Relaxed surfaces of TaCu3TeSe3 (R3m)

Miller indices refer to the conventional cell with roughly a = 8.0 Å, c = 9.7 Å. A slab's termination, or an adsorbate's site, needn't be the most stable one. Unless it was free, the lattice is the bulk crystal's, which may come from another functional.

A (10-11) slab (18 Cu, 18 Se, 6 Ta and 6 Te atoms), relaxed in r2SCAN+rVV10 with the first 24 atoms held:
48
Lattice="7.8979 0 0 0 8.032 0 0 0 31.7919" pbc="T T F"
Te 2.012 0 11.809
Te 5.961 4.016 11.809
Cu 7.682 0 13.081
Cu 3.733 4.016 13.081
Se 3.691 2.033 14.477
Se 7.64 1.983 14.477
Se 3.691 5.999 14.477
Se 7.64 6.049 14.477
Ta 7.635 0 15.888
Cu 1.707 2.024 15.873
Cu 5.656 1.992 15.873
Ta 3.686 4.016 15.888
Cu 1.707 6.008 15.873
Cu 5.656 6.04 15.873
Se 5.624 0 17.257
Se 1.675 4.016 17.257
Te 1.876 0 17.44
Te 5.825 4.016 17.44
Cu 7.546 0 18.711
Cu 3.598 4.016 18.711
Se 3.556 2.033 20.108
Se 7.505 1.983 20.108
Se 3.556 5.999 20.108
Se 7.505 6.049 20.108
Cu 7.799 0 7.686
Se 3.843 2.037 8.782
Se 7.775 2.022 8.808
Se 3.843 5.995 8.782
Se 7.775 6.01 8.808
Cu 1.888 1.994 10.196
Cu 5.761 1.972 10.23
Ta 3.841 4.016 10.163
Cu 1.888 6.039 10.196
Cu 5.761 6.06 10.23
Ta 7.768 0 10.269
Se 5.753 0 11.636
Se 1.83 4.016 11.569
Cu 1.587 1.975 21.522
Cu 5.504 1.977 21.528
Ta 3.54 4.016 21.509
Cu 1.587 6.057 21.522
Cu 5.504 6.055 21.528
Ta 7.488 0 21.571
Se 5.498 0 22.913
Se 1.473 4.016 22.88
Te 5.695 4.016 23.149
Te 1.674 0 23.167
Cu 3.428 4.016 24.117

A (11-20) slab (9 Cu, 9 Se, 3 Ta and 3 Te atoms), relaxed in r2SCAN+rVV10:
24
Lattice="5.6323 0 0 -0.1897 7.8956 0 0 0 26.9807" pbc="T T F"
Se 4.026 7.841 7.377
Cu 5.408 1.904 7.658
Cu 2.838 0.016 9.383
Te 1.51 2.248 9.392
Se 1.254 5.938 9.406
Ta -0.175 7.862 9.375
Cu -0.038 1.978 11.445
Cu -0.092 5.939 11.424
Se 4.053 7.879 11.38
Se 4.15 3.942 11.497
Se 1.332 1.969 13.49
Cu 2.748 3.935 13.49
Ta -0.077 3.964 13.49
Te 1.427 6.144 13.49
Cu -0.038 1.978 15.536
Se 4.15 3.942 15.484
Cu -0.092 5.939 15.556
Se 4.053 7.879 15.6
Cu 2.838 0.016 17.598
Te 1.51 2.248 17.589
Se 1.254 5.938 17.575
Ta -0.175 7.862 17.606
Cu 5.408 1.904 19.322
Se 4.026 7.841 19.604

A (10-11) slab (24 Cu, 24 Se, 8 Ta and 8 Te atoms), relaxed in r2SCAN+rVV10 with the first 22 atoms held:
64
Lattice="7.8979 0 0 0 8.032 0 0 0 37.4226" pbc="T T F"
Ta 7.635 0 15.888
Cu 1.707 2.024 15.873
Cu 5.656 1.992 15.873
Ta 3.686 4.016 15.888
Cu 1.707 6.008 15.873
Cu 5.656 6.04 15.873
Se 5.624 0 17.257
Se 1.675 4.016 17.257
Te 1.876 0 17.44
Te 5.825 4.016 17.44
Cu 7.546 0 18.711
Cu 3.598 4.016 18.711
Se 3.556 2.033 20.108
Se 7.505 1.983 20.108
Se 3.556 5.999 20.108
Se 7.505 6.049 20.108
Ta 7.5 0 21.519
Cu 1.572 2.024 21.504
Cu 5.521 1.992 21.504
Ta 3.551 4.016 21.519
Cu 1.572 6.008 21.504
Cu 5.521 6.04 21.504
Cu 7.803 0 7.641
Se 3.807 2.029 8.72
Se 3.807 6.003 8.72
Se 7.755 2.018 8.762
Se 7.755 6.014 8.762
Ta 3.807 4.016 10.091
Ta 7.753 0 10.231
Cu 1.866 1.99 10.154
Cu 5.729 1.954 10.162
Cu 1.866 6.042 10.154
Cu 5.729 6.078 10.162
Se 1.81 4.016 11.522
Se 5.74 0 11.599
Te 5.941 4.016 11.699
Te 2 0 11.771
Cu 3.726 4.016 13.009
Cu 7.673 0 13.056
Se 3.692 2.04 14.453
Se 7.639 1.988 14.465
Se 3.692 5.992 14.453
Se 7.639 6.044 14.465
Se 5.498 0 22.916
Se 1.541 4.016 22.907
Te 1.73 0 23.095
Te 5.695 4.016 23.083
Cu 7.41 0 24.418
Cu 3.469 4.016 24.372
Se 3.446 2.024 25.779
Se 7.389 1.984 25.843
Se 3.446 6.008 25.779
Se 7.389 6.048 25.843
Cu 1.492 1.964 27.219
Cu 5.374 1.968 27.231
Ta 3.429 4.016 27.176
Cu 1.492 6.068 27.219
Cu 5.374 6.064 27.231
Ta 7.373 0 27.294
Se 5.374 0 28.626
Se 1.365 4.016 28.556
Te 5.575 4.016 28.833
Te 1.571 0 28.876
Cu 3.311 4.016 29.794
